Relaxed structures: GaAs/In0.1875Al0.8125P0.9375Sb0.0625 on GaAs(001)

Each layer is strained to the substrate's lattice, and an alloy is one quasirandom cell.

Bulk In0.1875Al0.8125P0.9375Sb0.0625, strained in its (001) plane (13 Al, 3 In, 15 P and 1 Sb atoms), relaxed in r2SCAN+rVV10:
32
Lattice="7.9917 0 0 0 7.9917 0 0 0 11.0095" pbc="T T T"
In 0.082 0.034 0.574
Al 3.901 0.033 0.563
Al 4.013 3.968 0.687
Al 7.969 3.964 0.679
P 1.994 3.901 1.979
P 2.099 0.103 2.064
P 5.994 3.982 2.082
Sb 5.903 7.987 2.182
Al 2.017 2.026 3.456
In 2.015 5.976 3.461
Al 5.992 2.151 3.579
Al 5.991 5.826 3.597
P 0.019 2.022 4.836
P 3.988 2.033 4.853
P 4.068 5.965 4.968
P 7.93 5.97 4.951
Al 4.027 0.034 6.203
Al 7.961 0.032 6.201
Al 4.005 3.966 6.227
Al 7.982 3.964 6.229
P 1.997 0.096 7.48
P 2.007 3.892 7.46
P 5.993 0.011 7.592
P 5.98 3.984 7.568
Al 2.008 2.029 8.883
Al 5.977 2.014 8.913
In 2.01 5.96 8.882
Al 5.973 5.975 8.921
P 0.005 2.125 10.174
P 3.983 2.027 10.256
P 7.906 5.872 10.283
P 4.068 5.972 10.366

A superlattice of the two layers (19 Al, 24 As, 24 Ga, 5 In, 22 P and 2 Sb atoms), relaxed in r2SCAN:
96
Lattice="7.9917 0 0 0 7.9917 0 0 0 33.4661" pbc="T T T"
Ga 4.016 0.014 0.694
Ga 7.984 0.012 0.687
Ga 0.034 3.978 0.754
Ga 3.977 3.979 0.792
As 6.002 0.018 2.123
As 6.009 3.976 2.15
As 2.002 7.989 2.098
As 1.995 3.994 2.19
Ga 1.998 1.976 3.548
Ga 1.998 6.012 3.548
Ga 6 5.997 3.528
Ga 6.001 1.993 3.559
As 4.003 6.001 4.947
As 0.006 1.988 4.962
As 3.996 1.99 4.957
As 7.99 6.002 4.951
Ga 0.003 3.998 6.358
Ga 3.995 3.997 6.357
Ga 0 7.99 6.369
Ga 3.998 7.99 6.368
As 5.996 0 7.769
As 1.998 3.998 7.774
As 5.995 3.996 7.77
As 1.997 7.991 7.771
Ga 1.995 1.995 9.183
Ga 5.995 1.992 9.177
Ga 1.994 5.998 9.182
Ga 5.995 6 9.176
As 3.999 1.983 10.583
As 7.985 1.991 10.597
As 3.997 6.011 10.578
As 7.987 6.003 10.592
Ga 4.004 4 11.951
Ga 7.974 4 11.989
Ga 3.991 7.99 12.021
Ga 7.991 7.99 12.025
As 2.013 3.997 13.337
As 5.966 4.008 13.392
As 1.996 7.99 13.447
As 5.987 7.984 13.442
Ga 5.965 2.019 14.81
Ga 2.008 2.054 14.795
Ga 2.007 5.936 14.799
Ga 5.964 5.977 14.853
As 3.98 2.038 16.249
As 7.987 2.135 16.16
As 0.016 5.863 16.194
As 3.955 5.961 16.283
In 0.107 0.018 17.609
Al 3.864 0.02 17.611
Al 7.979 3.981 17.749
Al 3.997 3.982 17.754
P 2.091 0.109 19.134
P 1.992 3.901 19.051
P 5.992 4.003 19.123
Sb 5.902 7.971 19.186
Al 2.015 2.026 20.515
In 2.014 5.981 20.519
Al 5.991 2.142 20.588
Al 5.99 5.838 20.641
P 0.006 2.021 21.866
P 3.999 2.032 21.883
P 4.072 5.968 22.01
P 7.925 5.973 21.992
Al 4.031 0.037 23.232
Al 7.958 0.034 23.23
Al 4.009 3.964 23.255
Al 7.977 3.962 23.256
P 1.998 0.097 24.498
P 2.006 3.891 24.479
P 5.994 0.011 24.615
P 5.981 3.984 24.592
Al 2.009 2.026 25.896
Al 5.98 2.013 25.926
In 2.012 5.961 25.898
Al 5.976 5.976 25.938
P 0.005 2.12 27.179
P 3.988 2.024 27.258
P 7.906 5.876 27.297
P 4.074 5.974 27.376
In 0.075 0.037 28.599
Al 3.91 0.036 28.578
Al 4.019 3.962 28.69
Al 7.97 3.959 28.684
P 2 3.894 29.965
P 2.105 0.105 30.065
P 5.998 3.967 30.083
Sb 5.898 0.006 30.215
Al 2.026 2.032 31.445
In 2.026 5.967 31.436
Al 5.994 2.163 31.612
Al 5.993 5.809 31.583
P 0.048 2.032 32.83
P 3.971 2.051 32.864
P 4.07 5.94 32.939
P 7.942 5.955 32.905
